Relaxed structures from a DFT study of an O vacancy near the interface of SiO2 on Si(001) (model 2)

They can include metastable forms and reference structures, such as a clean host or a free molecule. Learned potentials proposed many of the starting structures, and made any amorphous part.

A reaction's end (H7O83Si167, charge +1), relaxed in r2SCAN:
257
Lattice="12.1738 0 0 0 12.1738 0 0.0833 -0.0539 29.9199" pbc="T T T"
H 12.13 8.159 0.044
Si 9.068 6.944 0.202
Si 7.025 10.744 0.536
Si 4.086 5.251 0.657
O 7.854 7.934 0.653
Si 0.929 0.405 0.816
O 8.595 5.575 0.926
H 3.523 1.231 1.12
Si 10.044 3.007 1.084
O 3.848 6.8 1.059
Si 11.165 7.752 1.083
O 2.039 11.423 1.15
Si 4.909 1.759 1.222
Si 0.007 4.099 1.206
Si 10.903 11.641 1.256
Si 7.314 8.838 1.934
O 2.977 9.101 1.892
Si 6.141 0.049 2.215
Si 8.723 4.592 2.231
Si 1.122 2.34 2.29
Si 4.728 3.764 2.362
Si 3.531 7.65 2.418
Si 9.91 1.149 2.478
Si 12.047 6.066 2.461
Si 10.99 9.652 2.462
Si 2.506 10.565 2.462
Si 6.727 4.278 3.535
Si 5.58 8.002 3.508
Si 7.921 0.662 3.639
Si 9.027 9.188 3.62
Si 4.346 11.498 3.622
Si 2.947 3.01 3.676
Si 1.785 6.678 3.709
Si 10.264 5.46 3.821
Si 0.626 10.224 3.833
Si 11.637 1.815 3.871
Si 6.12 6.131 4.903
Si 3.666 1.169 4.978
Si 7.296 2.482 4.992
Si 9.631 7.352 5.05
Si 4.93 9.715 5.023
Si 8.482 10.994 5.022
Si 2.383 4.841 5.055
Si 0.036 12.11 5.132
Si 10.962 3.657 5.159
Si 1.211 8.432 5.176
Si 4.28 5.486 6.317
Si 1.882 0.567 6.423
Si 5.475 1.837 6.356
Si 9.1 3.04 6.428
Si 7.846 6.71 6.413
Si 11.49 7.892 6.444
Si 3.092 9.098 6.414
Si 6.693 10.365 6.415
Si 10.323 11.545 6.411
Si 0.607 4.274 6.49
Si 6.08 0.02 7.75
Si 4.87 3.666 7.727
Si 9.724 1.201 7.77
Si 1.238 2.403 7.779
Si 8.49 4.879 7.772
Si 12.134 6.092 7.828
Si 3.67 7.277 7.761
Si 7.27 8.539 7.782
Si 10.924 9.734 7.793
Si 2.469 10.926 7.786
Si 7.906 0.596 9.123
Si 11.571 1.787 9.127
Si 3.053 3.045 9.127
Si 6.677 4.257 9.135
Si 1.823 6.717 9.138
Si 9.096 9.131 9.145
Si 0.606 10.339 9.13
Si 4.274 11.587 9.137
Si 10.307 5.468 9.164
Si 5.455 7.928 9.15
Si 3.648 1.219 10.518
Si 7.272 2.4 10.483
Si 10.93 3.607 10.476
Si 2.43 4.876 10.477
Si 6.091 6.106 10.49
Si 9.713 7.322 10.506
Si 1.21 8.538 10.523
Si 4.858 9.775 10.507
Si 8.516 10.964 10.51
Si 12.181 12.146 10.524
Si 9.103 2.972 11.829
Si 0.581 4.26 11.809
Si 4.268 5.484 11.833
Si 1.831 0.589 11.903
Si 5.468 1.809 11.892
Si 7.9 6.733 11.873
Si 11.529 7.94 11.875
Si 3.028 9.202 11.878
Si 6.684 10.392 11.864
Si 10.354 11.525 11.893
Si 8.485 4.825 13.121
Si 3.675 7.344 13.138
Si 9.704 1.161 13.239
Si 1.212 2.463 13.181
Si 4.893 3.668 13.216
Si 12.101 6.071 13.163
Si 7.336 8.615 13.226
Si 6.022 -0.022 13.297
Si 10.972 9.735 13.333
Si 2.414 10.965 13.364
Si 1.792 6.759 14.383
Si 11.556 1.848 14.522
Si 3.051 3.065 14.525
Si 10.243 5.425 14.51
Si 5.502 7.959 14.507
Si 7.868 0.551 14.63
Si 6.741 4.263 14.578
Si 9.127 9.175 14.703
Si 0.584 10.366 14.783
Si 4.247 11.519 14.772
Si 2.512 5.013 15.715
Si 6.346 6.217 15.827
Si 7.41 2.449 15.94
Si 10.921 3.635 15.906
Si 9.384 7.133 15.879
Si 12.127 0.167 16.046
Si 3.634 1.308 15.98
Si 1.165 8.37 15.978
Si 4.832 9.561 16.108
Si 8.464 10.987 16.157
O 7.852 6.682 16.466
Si 0.578 4.577 17.007
Si 4.221 6.036 17.036
Si 11.47 7.364 17.117
Si 5.541 1.973 17.22
Si 10.06 0.289 17.27
Si 3.207 8.217 17.319
Si 1.758 0.953 17.367
Si 9.306 2.654 17.411
Si 6.741 9.91 17.506
O 12.094 5.947 17.686
O 5.369 3.326 18.114
O 5.922 0.796 18.275
H 2.122 12.021 18.289
O 11.282 8.314 18.428
Si 1.464 3.061 18.51
Si 4.296 4.396 18.689
O 3.019 8.507 18.934
O 2.931 3.578 18.999
Si 5.963 11.522 18.967
Si 7.289 8.343 19.306
O 6.271 7.067 19.429
O 8.849 7.798 19.404
O 9.739 10.189 19.433
Si 10.473 11.609 19.373
Si 10.219 8.648 19.576
O 4.508 11.248 19.625
O 0.561 3.069 19.869
Si 8.909 3.142 19.903
O 12.006 11.657 19.887
O 4.868 4.914 20.109
O 7.841 1.95 20.242
O 7.046 11.614 20.212
Si 2.973 8.279 20.539
H 7.056 9.137 20.535
Si 5.432 6.331 20.628
O 9.614 0.175 20.727
O 10.299 2.597 20.685
O 2.326 -0.013 20.789
O 8.357 4.401 20.79
H 10.036 1.09 20.886
Si 7.919 0.522 20.963
O 4.158 7.266 21.02
O 1.485 7.801 20.97
O 11.029 8.6 20.956
Si 3.645 11.212 20.987
Si 11.878 2.736 21.162
Si 0.761 12.065 21.177
O 3.204 9.694 21.277
O 0.144 1.286 21.723
Si 12.232 7.848 21.735
O 6.448 5.931 21.835
O 11.692 6.33 21.828
Si 7.471 4.706 22.163
O 4.563 11.708 22.209
O 11.977 3.79 22.342
O 0.646 10.947 22.296
H 7.757 0.516 22.413
O 6.713 3.336 22.627
Si 11.966 5.264 22.995
O 0.148 8.592 23.181
O 8.398 5.144 23.418
O 1.202 5.655 23.644
Si 12.235 10.167 23.572
O 5.027 1.57 23.683
Si 4.615 0.014 23.754
O 10.718 10.704 23.776
Si 6.191 2.63 24.006
O 10.87 5.38 24.155
O 3.154 11.94 24.405
Si 9.454 4.782 24.606
O 5.721 11.397 24.606
O 9.617 3.171 24.723
O 7.399 1.842 24.759
O 8.211 10.67 24.753
O 3.289 5.198 24.949
O 5.66 6.359 24.915
O 0.986 10.486 24.862
O 5.576 3.767 24.955
O 6.352 8.883 24.954
Si 9.741 11.085 25.018
Si 1.703 5.355 25.146
O 9.721 0.533 25.192
Si 6.738 10.399 25.348
Si 8.886 1.908 25.421
Si 4.8 5.088 25.432
Si 2.411 10.984 25.479
O 1.032 3.937 25.589
O 3.345 9.715 25.842
Si 6.056 7.6 25.873
O 9.102 5.446 26.032
O 1.306 6.595 26.121
O 10.304 10.167 26.214
O 2.952 2.432 26.563
O 0.479 1.526 26.797
Si 1.412 2.878 26.765
O 7.354 7.248 26.766
O 4.829 7.876 26.884
O 2.175 11.738 26.882
O 8.78 2.208 26.999
O 4.768 5.119 27.047
O 6.677 10.553 26.974
H 3.654 2.612 27.199
Si 3.727 8.985 27.249
Si 8.252 6.013 27.288
O 12.007 8.467 27.438
Si 1.089 7.403 27.521
Si 11.134 9.848 27.556
Si 0.917 0.205 27.666
O 7.307 4.788 27.788
O 12.027 11.176 27.827
O 2.408 8.29 27.868
O 5.418 2.899 28.075
O 1.147 3.66 28.137
Si 5.763 4.49 28.14
O 5.469 0.278 28.267
O 4.422 10.021 28.294
Si 5.825 10.856 28.355
O 9.298 0.138 28.477
Si 8.875 1.703 28.52
O 9.16 6.571 28.513
O 0.91 6.253 28.664
O 10.016 9.771 28.751
Si 5.85 1.656 29.04
O 1.271 0.723 29.161
O 7.448 1.786 29.265
Si 1.294 4.777 29.275
O 9.859 2.642 29.391
O 5.453 5.135 29.577
Si 9.398 11.081 29.571
O 2.859 4.726 29.744

A reaction's end (H7O83Si167, charge +1), relaxed in r2SCAN:
257
Lattice="12.1738 0 0 0 12.1738 0 0.0833 -0.0539 29.9199" pbc="T T T"
H 12.121 8.159 0.034
Si 9.065 6.934 0.194
Si 7.023 10.737 0.533
Si 4.089 5.252 0.655
O 7.854 7.926 0.652
Si 0.926 0.4 0.816
O 8.597 5.564 0.92
H 3.522 1.227 1.121
Si 10.047 3.002 1.087
O 3.865 6.802 1.06
Si 11.162 7.744 1.077
O 2.039 11.419 1.145
Si 4.908 1.755 1.22
Si 0.01 4.092 1.203
Si 10.899 11.628 1.244
Si 7.316 8.83 1.933
O 2.983 9.099 1.89
Si 6.143 0.046 2.212
Si 8.725 4.588 2.232
Si 1.125 2.333 2.29
Si 4.73 3.761 2.359
Si 3.537 7.648 2.419
Si 9.912 1.138 2.472
Si 12.05 6.061 2.457
Si 10.99 9.643 2.457
Si 2.507 10.562 2.459
Si 6.729 4.272 3.536
Si 5.585 7.997 3.512
Si 7.924 0.655 3.638
Si 9.029 9.181 3.62
Si 4.348 11.493 3.621
Si 2.951 3.005 3.676
Si 1.789 6.672 3.706
Si 10.269 5.456 3.82
Si 0.628 10.218 3.829
Si 11.638 1.806 3.869
Si 6.123 6.124 4.906
Si 3.671 1.164 4.98
Si 7.301 2.475 4.993
Si 4.934 9.711 5.025
Si 8.486 10.987 5.023
Si 2.387 4.836 5.056
Si 9.635 7.345 5.051
Si 0.041 12.103 5.132
Si 10.966 3.651 5.158
Si 1.216 8.427 5.174
Si 4.284 5.478 6.321
Si 1.887 0.56 6.425
Si 5.48 1.829 6.36
Si 9.105 3.033 6.431
Si 7.852 6.702 6.416
Si 11.496 7.884 6.444
Si 3.097 9.089 6.416
Si 6.698 10.358 6.418
Si 10.329 11.537 6.412
Si 0.611 4.266 6.492
Si 4.876 3.658 7.732
Si 6.087 0.012 7.755
Si 9.732 1.193 7.772
Si 1.245 2.395 7.782
Si 8.497 4.871 7.776
Si 12.139 6.085 7.83
Si 3.674 7.269 7.766
Si 7.274 8.53 7.785
Si 10.932 9.726 7.795
Si 2.476 10.917 7.789
Si 7.915 0.587 9.127
Si 11.579 1.777 9.132
Si 3.06 3.035 9.134
Si 6.684 4.25 9.142
Si 1.828 6.707 9.145
Si 9.104 9.121 9.146
Si 0.615 10.328 9.133
Si 4.281 11.575 9.144
Si 10.315 5.459 9.17
Si 5.46 7.919 9.156
Si 3.654 1.206 10.524
Si 7.283 2.391 10.487
Si 10.94 3.597 10.482
Si 2.436 4.865 10.486
Si 6.098 6.098 10.499
Si 9.721 7.314 10.511
Si 1.218 8.53 10.531
Si 4.864 9.762 10.518
Si 8.524 10.953 10.511
Si 12.191 12.134 10.529
Si 9.114 2.962 11.835
Si 0.591 4.243 11.822
Si 4.274 5.476 11.841
Si 1.84 0.572 11.913
Si 5.479 1.795 11.894
Si 7.911 6.727 11.882
Si 11.537 7.93 11.883
Si 3.034 9.19 11.895
Si 6.695 10.379 11.868
Si 10.363 11.508 11.895
Si 8.5 4.818 13.128
Si 9.714 1.143 13.238
Si 1.222 2.442 13.196
Si 4.902 3.655 13.214
Si 12.112 6.06 13.168
Si 3.685 7.332 13.156
Si 7.351 8.61 13.241
Si 10.978 9.722 13.345
Si 6.031 12.136 13.299
Si 2.419 10.952 13.385
Si 1.8 6.736 14.397
Si 11.559 1.82 14.531
Si 3.071 3.04 14.533
Si 10.261 5.416 14.52
Si 5.517 7.958 14.521
Si 7.879 0.536 14.627
Si 6.748 4.257 14.574
Si 9.141 9.17 14.731
Si 0.582 10.348 14.805
Si 4.262 11.508 14.783
Si 2.527 4.983 15.72
Si 6.36 6.21 15.827
Si 7.421 2.439 15.919
Si 10.928 3.611 15.902
Si 9.401 7.119 15.901
Si 3.66 1.291 16
Si 1.168 8.346 15.995
Si 12.119 0.148 16.079
Si 4.845 9.557 16.13
Si 8.474 10.994 16.18
O 7.865 6.666 16.477
Si 0.605 4.499 17.012
Si 4.234 6.032 17.025
Si 11.498 7.296 17.144
Si 5.578 1.972 17.231
Si 10.031 0.342 17.304
Si 3.212 8.206 17.327
Si 1.78 0.904 17.375
Si 9.291 2.679 17.404
Si 6.749 9.928 17.535
O 12.122 5.871 17.674
O 5.452 3.35 18.1
O 5.97 0.819 18.312
H 2.144 11.95 18.272
Si 1.518 3 18.528
O 11.357 8.147 18.524
Si 4.343 4.391 18.663
O 3.008 3.518 18.928
O 3.008 8.487 18.943
Si 5.984 11.545 19.006
Si 7.298 8.358 19.329
O 9.867 10.16 19.25
O 6.268 7.091 19.448
O 8.859 7.816 19.428
Si 10.504 11.623 19.389
Si 10.257 8.624 19.573
O 4.511 11.281 19.63
O 0.733 3.004 19.949
Si 8.964 3.109 19.881
O 12.032 11.678 19.907
O 4.861 4.925 20.096
O 7.99 1.844 20.235
O 7.029 11.616 20.285
O 10.397 2.712 20.541
Si 5.424 6.336 20.631
Si 2.965 8.286 20.551
H 7.075 9.15 20.562
O 2.344 0.019 20.818
O 8.318 4.341 20.756
O 9.612 12.072 20.915
Si 7.968 0.475 21.039
O 4.146 7.265 21.035
O 1.472 7.84 21.006
O 11.007 8.67 20.995
Si 3.655 11.229 20.995
Si 11.894 2.734 21.151
Si 0.781 12.103 21.198
O 3.213 9.709 21.267
H 9.981 11.672 21.732
O 0.124 1.288 21.773
O 6.444 5.912 21.827
O 11.669 6.367 21.829
Si 12.211 7.884 21.757
Si 7.459 4.672 22.131
O 4.576 11.701 22.224
O 11.974 3.806 22.328
O 0.65 10.953 22.29
H 7.777 0.517 22.485
O 6.694 3.309 22.61
Si 11.952 5.275 22.977
O 0.112 8.621 23.212
O 8.391 5.116 23.384
O 1.185 5.676 23.634
Si 12.216 10.201 23.569
O 5.01 1.57 23.702
O 10.681 10.781 23.698
Si 4.605 0.014 23.765
Si 6.176 2.633 24.003
O 10.855 5.391 24.14
O 3.136 11.937 24.4
Si 9.441 4.788 24.585
O 5.706 11.403 24.631
O 9.615 3.179 24.726
O 8.204 10.681 24.745
O 7.387 1.855 24.766
O 5.564 3.781 24.939
O 3.277 5.214 24.936
O 5.652 6.368 24.908
O 6.353 8.889 24.95
O 0.937 10.54 24.872
Si 9.731 11.11 24.999
Si 1.69 5.369 25.132
O 9.707 0.55 25.192
Si 8.873 1.928 25.425
Si 4.787 5.098 25.422
Si 6.734 10.402 25.354
Si 2.384 10.998 25.48
O 1.02 3.95 25.579
O 3.295 9.712 25.835
Si 6.045 7.606 25.868
O 9.076 5.463 26.004
O 1.299 6.605 26.115
O 10.349 10.168 26.146
O 2.948 2.446 26.526
Si 1.41 2.89 26.748
O 0.472 1.541 26.794
O 7.335 7.255 26.773
O 4.81 7.888 26.866
O 2.169 11.755 26.885
O 8.774 2.223 27.003
O 4.756 5.12 27.037
O 6.688 10.547 26.979
H 3.649 2.594 27.171
Si 3.707 8.991 27.241
Si 8.238 6.015 27.275
O 12.004 8.476 27.426
Si 1.081 7.405 27.517
Si 11.134 9.858 27.526
Si 0.906 0.221 27.663
O 7.296 4.786 27.769
O 12.013 11.19 27.811
O 2.399 8.289 27.876
O 5.409 2.896 28.065
O 1.165 3.664 28.128
Si 5.752 4.488 28.127
O 5.476 0.278 28.261
O 4.412 10.033 28.273
Si 5.822 10.854 28.353
O 9.286 0.147 28.471
Si 8.869 1.713 28.522
O 9.15 6.562 28.503
O 0.896 6.252 28.656
O 9.993 9.783 28.697
Si 5.846 1.658 29.035
O 1.26 0.727 29.161
O 7.442 1.802 29.267
Si 1.292 4.779 29.27
O 9.859 2.644 29.393
O 5.449 5.13 29.567
Si 9.391 11.079 29.552
O 2.854 4.74 29.748

A reaction's end (H7O83Si167, charge +1), relaxed in r2SCAN:
257
Lattice="12.1738 0 0 0 12.1738 0 0.0833 -0.0539 29.9199" pbc="T T T"
H 12.135 8.163 0.04
Si 9.075 6.943 0.197
Si 7.031 10.742 0.535
Si 4.098 5.252 0.656
O 7.862 7.932 0.65
Si 0.933 0.405 0.819
O 8.605 5.572 0.92
H 3.53 1.23 1.119
Si 10.055 3.005 1.082
O 3.871 6.803 1.055
Si 11.173 7.75 1.079
O 2.047 11.423 1.143
Si 4.916 1.758 1.222
Si 0.018 4.095 1.203
Si 10.909 11.64 1.258
Si 7.323 8.835 1.933
O 2.989 9.101 1.885
Si 6.149 0.048 2.213
Si 8.734 4.59 2.227
Si 1.132 2.337 2.291
Si 4.737 3.764 2.361
Si 3.544 7.65 2.413
Si 9.92 1.149 2.479
Si 12.058 6.064 2.455
Si 10.998 9.649 2.459
Si 2.515 10.564 2.455
Si 6.738 4.276 3.533
Si 5.591 8 3.506
Si 7.93 0.66 3.637
Si 9.036 9.184 3.618
Si 4.354 11.496 3.618
Si 2.957 3.008 3.675
Si 1.797 6.675 3.702
Si 10.276 5.458 3.816
Si 0.637 10.221 3.828
Si 11.647 1.814 3.871
Si 6.131 6.127 4.9
Si 3.678 1.166 4.976
Si 7.307 2.479 4.99
Si 9.642 7.348 5.046
Si 4.941 9.713 5.019
Si 8.494 10.991 5.019
Si 2.394 4.84 5.052
Si 0.049 12.107 5.129
Si 10.973 3.657 5.157
Si 1.224 8.429 5.17
Si 4.292 5.481 6.314
Si 1.894 0.564 6.421
Si 5.487 1.833 6.354
Si 9.112 3.036 6.426
Si 7.859 6.705 6.409
Si 11.504 7.888 6.438
Si 3.105 9.093 6.409
Si 6.705 10.361 6.411
Si 10.336 11.54 6.407
Si 0.619 4.271 6.488
Si 6.094 0.015 7.746
Si 4.882 3.662 7.724
Si 9.739 1.196 7.765
Si 1.252 2.4 7.776
Si 8.502 4.875 7.769
Si 12.146 6.09 7.825
Si 3.682 7.273 7.757
Si 7.282 8.533 7.777
Si 10.939 9.729 7.788
Si 2.484 10.921 7.782
Si 7.921 0.589 9.118
Si 11.585 1.78 9.124
Si 3.067 3.041 9.126
Si 6.69 4.253 9.133
Si 1.836 6.714 9.135
Si 5.468 7.921 9.145
Si 9.111 9.124 9.136
Si 0.622 10.332 9.126
Si 4.289 11.578 9.133
Si 10.32 5.463 9.161
Si 3.663 1.211 10.511
Si 7.289 2.394 10.476
Si 10.945 3.601 10.471
Si 2.445 4.874 10.475
Si 6.104 6.101 10.489
Si 9.728 7.317 10.501
Si 1.226 8.534 10.523
Si 4.872 9.765 10.504
Si 8.53 10.955 10.501
Si 12.198 12.137 10.52
Si 9.119 2.963 11.823
Si 0.597 4.252 11.804
Si 4.281 5.484 11.833
Si 1.851 0.575 11.899
Si 5.485 1.799 11.883
Si 7.916 6.73 11.868
Si 11.543 7.934 11.872
Si 3.045 9.194 11.882
Si 6.7 10.38 11.855
Si 10.369 11.511 11.883
Si 8.506 4.821 13.112
Si 9.719 1.145 13.226
Si 1.233 2.452 13.171
Si 4.909 3.661 13.201
Si 12.119 6.064 13.155
Si 3.693 7.341 13.151
Si 7.355 8.609 13.226
Si 10.983 9.726 13.334
Si 6.036 12.138 13.283
Si 2.433 10.954 13.37
Si 1.803 6.747 14.386
Si 11.579 1.816 14.501
Si 3.074 3.05 14.515
Si 10.265 5.418 14.503
Si 5.525 7.968 14.518
Si 7.884 0.525 14.611
Si 6.755 4.264 14.558
Si 9.139 9.168 14.714
Si 0.596 10.352 14.782
Si 4.271 11.515 14.773
Si 2.535 4.994 15.705
Si 6.366 6.213 15.82
Si 7.413 2.432 15.891
Si 10.957 3.612 15.87
Si 9.405 7.12 15.885
Si 12.142 0.15 16.042
Si 3.659 1.303 15.979
Si 1.166 8.355 15.983
Si 4.862 9.57 16.131
Si 8.483 10.987 16.165
O 7.874 6.66 16.475
Si 0.616 4.513 16.998
Si 4.237 6.043 17.018
Si 11.492 7.307 17.138
Si 5.568 1.988 17.211
Si 10.094 0.249 17.292
Si 9.328 2.594 17.311
Si 3.214 8.222 17.302
Si 1.787 0.91 17.358
Si 6.755 9.961 17.556
O 12.117 5.878 17.662
O 5.442 3.367 18.084
O 5.954 0.834 18.281
H 2.153 11.96 18.256
Si 1.52 3.008 18.511
O 11.317 8.15 18.516
Si 4.336 4.403 18.661
O 3.002 8.498 18.916
O 2.999 3.543 18.951
Si 5.978 11.588 19.037
Si 7.307 8.39 19.345
O 9.773 10.128 19.28
Si 10.425 11.607 19.442
O 6.285 7.106 19.486
O 8.845 7.75 19.478
Si 10.23 8.621 19.587
O 4.488 11.309 19.621
Si 8.987 3.046 19.765
O 0.68 3.014 19.898
O 11.997 11.574 19.883
O 4.89 4.933 20.094
O 7.889 2.017 20.323
H 8.455 5.38 20.303
O 6.996 11.726 20.303
Si 2.929 8.304 20.52
O 10.362 2.908 20.581
Si 5.383 6.367 20.629
H 7.1 9.188 20.576
O 9.594 0.098 20.676
O 8.252 4.51 20.696
O 2.278 0.011 20.781
Si 8.065 0.531 20.994
O 4.106 7.277 21.018
O 1.448 7.824 20.959
O 10.989 8.629 21
Si 3.602 11.249 20.97
Si 11.887 2.743 21.135
O 3.178 9.719 21.238
Si 0.705 12.061 21.167
O 0.06 1.275 21.696
Si 12.207 7.866 21.748
O 11.675 6.338 21.826
O 6.393 5.968 21.868
O 4.51 11.711 22.213
O 12.054 3.784 22.335
Si 7.363 4.742 22.252
O 0.653 10.97 22.326
H 7.866 0.574 22.441
O 6.691 3.335 22.626
Si 11.983 5.255 22.975
O 0.149 8.599 23.195
O 8.396 5.158 23.401
O 1.196 5.689 23.647
Si 12.232 10.177 23.584
O 5.003 1.566 23.685
Si 4.59 0.006 23.752
O 10.711 10.698 23.789
Si 6.166 2.61 24.021
O 10.865 5.355 24.124
O 3.14 11.945 24.428
Si 9.459 4.777 24.605
O 5.706 11.394 24.596
O 9.585 3.168 24.712
O 7.377 1.843 24.775
O 8.199 10.664 24.752
O 5.563 3.778 24.936
O 5.662 6.354 24.919
O 6.337 8.88 24.948
O 0.973 10.485 24.888
O 3.28 5.216 24.951
Si 9.728 11.08 25.019
Si 1.693 5.374 25.146
O 9.703 0.529 25.202
Si 6.725 10.398 25.34
Si 8.871 1.9 25.425
Si 4.787 5.092 25.438
Si 2.399 10.984 25.496
O 1.019 3.954 25.583
Si 6.048 7.602 25.876
O 3.337 9.717 25.856
O 9.099 5.46 26.015
O 1.299 6.607 26.127
O 10.284 10.166 26.223
O 2.96 2.47 26.514
Si 1.415 2.889 26.749
O 0.484 1.537 26.795
O 7.351 7.254 26.764
O 4.821 7.872 26.886
O 2.174 11.744 26.9
O 8.779 2.214 27.001
O 4.764 5.112 27.049
O 6.665 10.55 26.967
H 3.646 2.564 27.185
Si 8.25 6.019 27.282
Si 3.723 8.984 27.259
O 12.005 8.476 27.445
Si 1.085 7.409 27.53
Si 11.128 9.855 27.558
Si 0.909 0.215 27.669
O 7.307 4.788 27.77
O 12.015 11.188 27.823
O 2.406 8.29 27.882
O 5.426 2.891 28.068
O 1.171 3.662 28.129
Si 5.766 4.483 28.136
O 5.473 0.275 28.269
O 4.424 10.016 28.304
Si 5.826 10.852 28.356
O 9.299 0.138 28.478
Si 8.879 1.703 28.521
O 9.161 6.569 28.505
O 0.906 6.252 28.665
O 10.017 9.771 28.759
Si 5.856 1.653 29.041
O 1.262 0.733 29.164
O 7.454 1.789 29.268
Si 1.303 4.776 29.273
O 9.867 2.642 29.389
O 5.464 5.126 29.575
Si 9.4 11.083 29.576
O 2.867 4.735 29.745
